Relaxed structures: amorphous Ta50Ti42Nb8 oxide

A learned potential made each cell by melting and quenching, and DFT then relaxed it at 0 K.

A cell of the glass, with its volume free (Nb2O71Ta16Ti13), relaxed in r2SCAN+rVV10:
102
Lattice="11.0715 0 0 0 11.0715 0 0 0 11.0715" pbc="T T T"
O 5.23 1.2 0.051
O 3.84 9.725 0.062
Ti 9.171 11.052 0.18
O 2.314 1.184 0.349
O 7.726 0.829 0.526
O 0.559 4.6 0.572
Ti 7.722 4.905 0.572
O 5.099 6.219 0.605
O 10.321 1.618 0.822
O 1.672 7.345 1.022
O 6.63 3.554 1.2
Ti 8.153 7.913 1.221
O 6.382 8.598 1.289
Ta 6.247 1.735 1.533
Ti 1.893 5.607 1.479
O 9.103 4.015 1.571
Ta 4.818 9.743 1.678
O 7.28 6.203 1.901
O 2.519 3.586 2.017
O 9.646 10.626 2.073
Ta 2.759 1.592 2.232
O 4.675 2.414 2.515
O 3.499 5.787 2.52
Ta 5.362 6.715 2.463
O 9.457 7.974 2.485
O 3.521 10.966 2.461
O 6.058 11.065 2.502
O 4.149 8.283 2.597
O 1.075 0.953 2.779
Ti 10.412 1.177 2.872
O 0.714 5.948 2.877
O 7.698 1.832 3.16
Ti 8.728 3.746 3.424
Ta 3.718 4.084 3.594
O 5.47 5.115 3.618
O 10.186 2.806 3.717
Ti 9.678 9.668 3.714
O 6.343 7.71 3.824
O 9.26 5.471 3.89
Nb 10.514 6.792 3.899
O 0.465 8.908 3.92
O 2.835 2.237 4.15
O 7.806 9.964 4.156
O 10.197 0.158 4.425
Ta 7.061 0.584 4.513
O 2.373 4.742 4.718
O 7.478 3.781 4.817
O 5.281 0.622 5.016
O 9.326 8.162 4.954
Ti 7.506 7.994 5.16
O 4.645 3.405 5.271
Ta 1.642 9.491 5.322
O 2.761 10.978 5.396
O 0.231 6.49 5.581
Nb 6.185 4.837 5.68
O 2.704 8.057 5.738
Ta 3.72 1.62 5.8
O 7.365 6.34 5.835
O 4.731 6.195 5.985
Ti 1.258 5.082 6.107
O 7.759 1.025 6.197
O 7.186 9.205 6.545
O 0.239 3.719 6.705
O 0.616 9.679 6.808
O 2.258 2.054 6.978
O 10.32 0.971 7.194
Ta 3.648 7.119 7.197
O 4.882 1.896 7.319
O 6.402 4.333 7.429
O 2.343 5.681 7.375
O 4.638 8.828 7.531
Ti 0.579 2.264 7.697
O 8.924 3.09 7.727
Ti 8.324 1.436 7.965
Ta 6.288 9.368 8.122
Ti 10.736 10.558 8.187
O 8.637 6.04 8.3
O 9.648 9.037 8.342
O 6.536 0.08 8.64
Ti 7.841 4.352 8.6
O 4.751 6.344 8.66
O 2.581 7.911 8.713
O 1.102 0.388 8.908
O 3.827 0.315 9.038
O 7.069 2.401 9.103
Ta 5.246 1.725 9.15
O 7.12 8.15 9.24
Ta 9.034 7.549 9.328
O 9.326 0.406 9.393
O 0.277 2.88 9.433
O 10.92 6.996 9.641
O 4.438 3.392 9.7
O 6.65 4.958 10.047
Ta 4.605 5.272 10.114
O 8.955 4.099 10.214
Ta 1.538 7.502 10.19
Ta 2.484 10.861 10.203
O 1.202 9.396 10.423
O 2.741 5.752 10.515
Ta 10.473 3.337 11.032
O 8.667 6.633 11.046
O 8.89 9.156 11.023

A cell of the glass, with its volume free (Nb3O71Ta15Ti13), relaxed in r2SCAN+rVV10:
102
Lattice="11.0207 0 0 0 11.0207 0 0 0 11.0207" pbc="T T T"
O 3.35 10.508 0.031
Ti 10.542 0.539 0.323
Nb 7.66 9.494 0.407
Ta 6.804 4.804 0.462
O 0.467 7.159 0.476
O 10.121 2.379 0.7
O 5.418 8.678 0.725
O 4.198 1.966 0.784
O 9.08 10.649 0.961
Ta 2.732 0.796 1.232
Ti 9.639 7.21 1.295
Ta 10.322 4.099 1.448
O 2.681 8.484 1.351
O 8.918 5.407 1.512
Ta 2.155 6.516 1.516
O 7.912 7.897 1.55
O 0.89 4.983 1.622
O 6.206 6.164 1.705
O 6.229 3.613 1.943
O 3.44 5.079 1.933
O 0.766 0.434 1.992
Ta 4.311 3.417 2.021
O 2.545 2.467 2.52
Ta 6.054 7.848 2.487
O 6.871 9.825 2.52
O 3.186 10.691 2.72
O 10.223 7.818 2.824
O 4.3 7.681 3.064
O 10.363 3.349 3.171
O 1.768 7.14 3.284
Ti 2.922 8.975 3.312
Ti 0.474 0.05 3.734
O 9.653 0.11 3.7
Ta 7.812 10.84 3.843
O 4.55 2.937 3.869
O 6.97 1.435 3.951
O 1.16 9.391 4.102
O 6.688 7.627 4.297
Ti 2.609 2.631 4.437
O 6.163 5.033 4.511
Ti 6.52 3.218 4.591
Ta 0.132 7.514 4.553
O 1.417 1.247 4.673
O 10.335 5.819 4.732
Ti 10.013 4.004 4.826
O 1.973 4.276 4.751
O 8.307 3.666 4.881
O 3.965 9.427 4.887
O 7.655 9.948 5.428
O 3.975 6.102 5.599
Ta 5.802 6.511 5.588
O 10.021 8.584 5.575
O 1.376 7.096 5.981
O 10.737 2.865 6.07
O 3.315 2.836 6.211
O 6.081 2.905 6.266
O 9.766 0.221 6.479
Nb 2.843 4.78 6.472
Ta 4.315 9.648 6.695
O 4.721 0.482 6.828
O 5.564 8.203 6.881
Ta 8.938 9.501 6.976
O 6.539 5.859 7.212
O 2.592 9.235 7.178
Ta 10.35 1.674 7.442
O 1.249 4.658 7.361
Ta 4.837 2.295 7.6
O 8.229 7.845 7.58
Ti 1.807 7.623 7.662
O 1.019 0.807 7.893
O 4.255 4.274 7.972
O 3.03 6.378 7.958
O 7.661 10.532 8.002
O 8.846 2.732 8.118
O 10.429 9.238 8.303
Ta 6.782 7.161 8.649
O 0.376 6.782 8.727
O 6.056 1.657 8.848
O 3.406 1.991 8.87
O 0.255 3.038 8.872
O 4.712 9.771 8.978
Ti 6.269 10.845 9.143
Ti 1.696 1.855 9.163
Ti 0.672 4.963 9.159
O 4.965 7.159 9.372
Ti 3.915 5.485 9.519
O 2.108 8.496 9.528
O 9.908 1.026 9.635
O 7.101 8.821 9.733
Ti 9.358 2.903 9.839
Nb 0.129 8.527 9.912
O 2.234 4.651 9.954
O 7.408 6.03 10.012
O 10.276 4.604 10.392
O 5.129 4.56 10.647
Ta 3.833 8.698 10.581
O 7.879 3.398 10.783
O 9.4 8.36 10.779
O 0.473 10.084 10.8
O 6.69 0.019 10.897
O 1.439 1.459 10.917
O 3.303 6.716 10.944

A cell of the glass, with its volume free (Nb2O71Ta16Ti13), relaxed in r2SCAN+rVV10:
102
Lattice="11.1134 0 0 0 11.1134 0 0 0 11.1134" pbc="T T T"
Ta 6.621 2.983 0.342
Ta 3.67 1.719 0.538
O 9.998 11.018 0.46
O 8.576 5.943 0.624
O 8.077 8.634 0.569
O 10.42 2.452 0.678
Ti 9.722 4.063 0.695
O 7.882 1.372 0.788
O 10.634 7.812 0.828
O 6.097 10.012 0.995
Ti 0.577 0.157 1.144
Ta 1.46 7.771 1.078
O 3.451 7.883 1.107
Ta 5.266 8.206 1.182
Ta 8.047 10.493 1.221
O 3.794 0.009 1.305
O 1.301 9.659 1.442
O 5.474 1.758 1.488
O 7.63 3.853 1.755
O 2.778 2.604 1.891
O 6.154 6.675 1.911
O 1.474 6.224 2.136
Ta 7.789 5.784 2.419
O 9.94 4.93 2.475
Nb 5.283 0.027 2.666
O 0.608 0.967 2.71
O 9.191 9.888 2.691
O 7.141 0.15 2.786
O 4.835 9.166 2.933
O 8.52 7.258 3.298
Ta 0.317 5.447 3.586
Ti 2.571 2.475 3.737
O 1.298 3.869 3.662
O 11.089 7.549 3.701
O 4.16 1.02 3.875
O 9.513 1.996 4.009
O 7.663 4.803 4.1
Nb 9.449 8.714 4.16
Ta 11.021 0.772 4.52
O 2.745 8.598 4.54
O 3.757 3.467 4.6
O 11.071 10.002 4.591
Ta 8.146 3.084 4.732
O 5.576 7.312 4.747
O 5.803 10.418 4.741
O 6.552 2.126 4.834
Ta 4.555 8.914 4.942
O 1.545 1.484 5.025
O 10.509 4.968 5.224
O 1.515 6.257 5.214
Ti 1.086 8.009 5.201
O 8.215 9.069 5.436
Ti 5.361 0.89 5.614
O 5.529 4.867 6.097
O 10.324 7.887 6.073
O 3.843 10.473 6.19
O 10.277 0.868 6.31
Ti 4.087 3.729 6.377
O 8.629 3.174 6.491
Ti 0.754 4.866 6.546
Ta 5.989 6.603 6.518
O 7.817 6.685 6.727
O 4.217 1.852 6.773
O 4.811 8.239 6.849
O 2.587 4.494 6.851
O 1.401 8.823 6.886
O 6.41 0.695 7.156
O 0.206 3.282 7.22
Ta 8.933 8.226 7.334
Ti 9.916 2.136 7.447
Ta 2.571 10.068 7.512
O 9.132 10.067 7.741
O 1.701 0.528 7.949
O 0.607 5.879 8.075
O 7.035 8.861 8.089
O 4.882 3.56 8.332
O 5.411 6.335 8.38
Ti 7.553 10.742 8.426
O 8.535 1.416 8.535
Ti 5.161 1.488 8.547
Ti 5.253 8.845 8.821
O 3.381 9.232 8.94
O 9.401 7.578 9.067
O 5.553 10.626 9.067
O 10.825 1.646 9.276
Ti 1.58 1.775 9.331
O 1.781 3.53 9.518
O 3.616 1.418 9.625
Ta 4.942 4.924 9.603
Ta 1.34 5.434 9.729
O 6.347 1.959 9.777
O 3.254 5.547 10.103
O 8.078 10.802 10.194
Ta 9.19 1.432 10.386
O 1.463 7.256 10.395
O 5.491 8.006 10.434
O 8.527 3.296 10.47
O 6.507 4.804 10.604
O 10.981 5.014 10.824
Ti 9.221 7.48 10.945
O 1.69 1.085 11.075
O 4.648 3.407 11.106

A cell of the glass, with its volume free (Nb3O71Ta15Ti13), relaxed in r2SCAN+rVV10:
102
Lattice="10.9564 0 0 0 10.9564 0 0 0 10.9564" pbc="T T T"
O 9.778 3.573 0.169
O 3.905 2.037 0.404
O 0.988 1.426 0.518
Nb 5.473 3.113 0.61
O 8.009 8.542 0.667
O 9.126 5.811 0.89
Ta 7.207 6.516 0.875
Ta 2.139 2.742 1.046
O 6.311 4.89 1.003
O 5.538 7.595 1.009
Nb 5.152 9.425 1.105
O 9.577 10.909 1.125
O 0.91 9.918 1.16
O 6.542 10.621 1.199
O 3.698 4.297 1.409
O 2.983 7.203 1.893
O 3.55 9.81 1.941
O 0.734 3.873 1.96
Ti 9.933 4.177 1.982
Ta 8.295 10.038 2.014
Ta 1.9 8.824 2.245
O 0.492 7.48 2.268
O 5.892 2.375 2.39
O 8.829 2.874 2.687
Ta 3.493 5.598 2.717
O 2.619 2.04 2.797
O 7.519 6.782 2.792
O 9.222 8.778 3.05
O 5.953 9.022 3.21
O 7.662 0.323 3.413
O 9.715 5.486 3.403
Ti 10.21 7.271 3.53
O 5.073 6.196 3.574
Ta 7.349 2.189 3.657
O 2.057 5.42 3.895
O 4.103 3.968 3.998
O 1.869 9.353 4.049
Ti 6.462 7.347 4.076
O 4.414 0.138 4.173
Ta 3.836 1.962 4.216
O 7.266 4.14 4.364
O 5.659 2.413 4.897
O 0.609 7.224 4.94
Ta 5.579 9.86 4.989
Ti 8.65 5.25 5.134
Ta 5.48 4.52 5.239
O 9.1 7.123 5.243
O 7.364 8.968 5.191
O 10.365 9.639 5.246
O 9.855 3.886 5.34
O 8.001 1.765 5.498
O 6.712 6.118 5.483
Ti 1.915 6.029 5.62
O 4.825 8.279 5.566
O 2.874 1.935 5.744
Ta 1.133 9.049 5.816
O 3.903 5.746 5.936
Nb 8.944 8.817 6.266
O 2.399 7.694 6.543
O 6.079 10.864 6.524
O 1.858 10.556 6.661
O 0.406 2.208 6.918
O 1.109 5 6.862
O 5.457 3.799 6.968
O 8.706 5.22 7.036
Ti 10.177 3.546 7.076
Ta 7.63 1.072 7.151
O 8.739 10.533 7.184
O 10.813 8.354 7.321
Ta 4.254 7.161 7.361
Ta 1.996 1.331 7.538
O 8.012 7.969 7.734
O 8.723 2.534 7.929
O 5.847 6.339 7.864
O 2.779 3.188 8.116
O 4.511 8.913 8.057
O 3.864 0.92 8.226
Ti 4.735 2.748 8.301
Ti 7.65 6.122 8.294
O 6.238 1.513 8.452
O 3.163 6.125 8.573
O 10.789 4.154 8.816
Ta 1.779 4.81 8.833
Ti 5.137 10.486 8.751
O 1.127 0.748 9.068
Ti 0.092 8.064 9.134
O 6.915 9.977 9.233
O 9.362 6.963 9.391
O 8.229 4.697 9.461
O 5.09 3.716 9.712
O 0.721 6.313 9.714
Ti 8.038 8.68 9.699
O 1.208 9.287 9.718
O 9.778 9.412 9.792
O 9.603 1.124 9.926
Ti 8.674 2.627 9.964
O 7.019 7.017 9.962
Ti 9.888 5.337 10.109
O 4.526 10.086 10.384
O 1.968 3.979 10.479
Ta 0.121 10.853 10.541
O 7.105 2.392 10.903

A cell of the glass, with its volume free (Nb2O71Ta16Ti13), relaxed in r2SCAN+rVV10:
102
Lattice="10.9851 0 0 0 10.9851 0 0 0 10.9851" pbc="T T T"
O 2.719 6.878 0.014
O 0.69 8.808 0.045
Ti 8.999 5.034 0.083
Ti 6.998 1.978 0.262
O 7.587 3.812 0.508
O 5.694 0.561 0.631
Ti 2.465 8.599 0.66
O 4.815 9.049 0.693
O 3.643 4.212 0.845
O 1.704 2.019 0.907
Ta 0.259 10.909 1.014
Ta 5.712 4.539 1.087
O 6.853 7.601 1.132
O 10.033 1.502 1.247
Ti 0.265 3.147 1.396
O 1.257 4.668 1.474
Ti 10.364 7.764 1.478
O 2.062 10.376 1.549
Ta 2.713 5.841 1.628
O 10.079 9.648 1.632
O 9.295 5.927 1.835
O 7.64 1.435 1.98
O 4.811 6.037 1.965
O 0.977 7.273 2.04
O 3.314 7.876 2.233
O 5.583 2.876 2.267
Ta 5.37 7.989 2.492
Ta 5.861 0.564 2.669
O 7.024 4.858 2.658
O 4.019 0.457 2.938
O 6.209 9.737 2.865
O 0.382 0.578 2.977
Ti 9.365 1.451 3.081
O 10.597 3.132 3.116
O 9.216 8.027 3.107
Ta 8.313 6.256 3.455
Ta 2.185 0.327 3.561
O 2.715 5.742 3.588
O 6.702 7.219 3.642
O 2.609 2.55 3.705
O 8.63 10.819 3.708
Ta 6.573 3.34 3.943
O 2.143 9.479 3.98
O 8.432 2.88 4.154
Ti 2.783 7.788 4.187
O 6.216 1.469 4.306
O 4.514 8.089 4.3
O 9.581 5.226 4.611
Nb 2.877 3.999 4.75
Ta 8.744 9.255 4.721
O 4.994 3.931 4.856
O 10.162 1.476 4.983
Ta 10.35 3.419 5.185
O 1.026 4.345 5.153
O 7.139 4.99 5.172
O 8.75 7.291 5.247
O 1.779 0.604 5.371
O 10.161 9.884 5.722
O 7.124 9.217 5.779
O 3.817 5.757 5.871
O 2.075 7.551 5.867
Ti 5.539 5.261 6.342
Ta 8.635 5.752 6.4
Ta 0.155 0.602 6.458
O 3.036 3.168 6.46
O 9.276 3.98 6.691
O 0.455 2.527 6.821
O 6.872 6.706 6.92
O 4.558 8.307 7.226
Ta 3.013 6.884 7.343
O 6.12 3.989 7.524
O 9.81 6.678 7.546
Ta 6.39 8.61 7.462
O 9.71 0.721 7.74
Ti 1.869 3.577 7.796
O 1.872 5.369 7.777
O 1.235 10.659 7.801
O 4.627 5.928 8.131
O 7.583 10.12 8.053
O 1.711 7.875 8.441
O 9.985 8.994 8.848
O 3.569 3.766 9
Ti 5.274 4.465 9.064
Ti 9.094 7.153 9.142
O 7.288 7.795 9.119
Nb 0.886 9.366 9.09
Ta 8.883 10.824 9.174
O 5.521 9.63 9.26
O 1.48 2.782 9.445
O 8.456 5.426 9.361
O 7.968 1.37 9.904
O 3.677 1.077 9.964
O 10.775 0.055 10.126
O 2.784 9.63 10.074
Ti 4.451 10.455 10.414
O 5.835 5.547 10.484
Ta 3.01 2.686 10.559
O 5.419 3.026 10.587
Ti 6.678 8.686 10.704
O 8.054 9.768 10.75
O 9.891 6.936 10.759
O 10.272 3.867 10.971

A cell of the glass, with its volume free (Nb3O71Ta15Ti13), relaxed in r2SCAN+rVV10:
102
Lattice="10.9268 0 0 0 10.9268 0 0 0 10.9268" pbc="T T T"
O 5.924 7.265 0.186
Ta 8.068 6.54 0.275
O 2.4 10.84 0.288
O 3.267 8.152 0.406
O 3.695 5.527 0.638
O 5.272 10.339 0.592
O 3.855 2.094 0.654
O 5.766 4.111 0.687
O 8.607 8.442 0.753
Nb 10.468 9.259 0.941
Ta 2.344 3.261 0.96
O 0.967 4.717 1.096
Ti 4.888 8.483 1.09
Ta 7.538 10.374 1.136
Ti 7.074 3.123 1.31
O 8.294 4.536 1.281
O 1.306 1.906 1.571
O 10.913 7.5 1.819
O 9.192 10.605 1.844
O 6.714 0.974 1.998
O 0.766 9.889 2.231
Ti 1.994 0.237 2.268
O 7.544 6.555 2.253
O 6.502 9.202 2.296
Ti 3.766 5.825 2.535
O 3.192 3.938 2.562
O 4.883 7.384 2.615
O 3.658 10.349 2.671
Ti 5.262 0.186 3.048
O 7.164 3.364 3.177
O 10.087 5.341 3.234
Ta 8.252 4.906 3.343
O 2.285 6.514 3.283
Nb 0.408 6.76 3.454
O 4.634 1.778 3.636
Ta 6.699 7.662 3.762
O 4.892 5.108 3.856
O 1.571 0.923 3.953
O 8.178 8.649 4.25
Ta 4.138 3.452 4.345
O 10.822 8.16 4.548
O 9.971 0.005 4.562
O 7.452 6.067 4.579
O 5.867 10.342 4.583
O 2.376 3.709 4.944
O 5.474 7.478 5.184
O 8.938 4.073 5.3
Ti 9.592 9.391 5.321
O 0.523 5.731 5.385
Ta 0.611 0.702 5.565
O 7.43 1.637 5.578
Ti 6.613 0.165 6.068
O 4.772 3.303 6.11
Ti 1.914 4.823 6.299
O 2.241 0.191 6.38
Ti 9.889 5.294 6.428
O 0.221 2.265 6.497
O 3.241 6.047 6.484
O 8.081 9.813 6.482
O 4.122 8.848 6.725
O 10.865 10.114 6.709
O 4.863 0.793 6.809
Ti 8.103 2.945 6.758
O 9.019 6.818 6.855
Ta 4.823 7.03 6.913
O 6.1 5.61 7.214
O 2.593 3.331 7.495
O 0.431 4.63 7.54
Ta 3.566 10.401 7.516
O 6.49 7.993 7.656
O 6.585 2.816 7.84
O 8.633 4.555 7.751
Ta 4.468 2.618 7.908
O 8.822 1.798 7.991
Ti 7.629 6.154 8.044
O 6.723 10.868 8.031
Ta 0.868 2.788 8.444
O 2.005 9.19 8.361
Ta 7.733 9.224 8.383
O 9.596 9.099 8.49
O 0.656 0.93 8.725
O 3.227 1.253 8.741
Ta 0.27 9.996 8.866
O 4.195 6.879 8.977
O 4.563 4.139 9.058
Nb 7.346 1.454 9.204
O 4.292 9.912 9.224
O 7.99 7.512 9.437
O 5.468 1.681 9.557
O 10.487 3.504 9.595
O 1.559 6.285 9.626
Ti 2.449 7.807 9.729
O 7.022 5.398 9.844
O 1.957 3.483 9.985
O 7.629 10.405 10.103
Ta 5.059 5.504 10.237
Ti 0.376 5.028 10.384
O 0.733 8.639 10.359
Ta 3.979 0.478 10.49
O 10.328 10.593 10.503
O 9.773 6.054 10.674
O 7.903 2.042 10.865
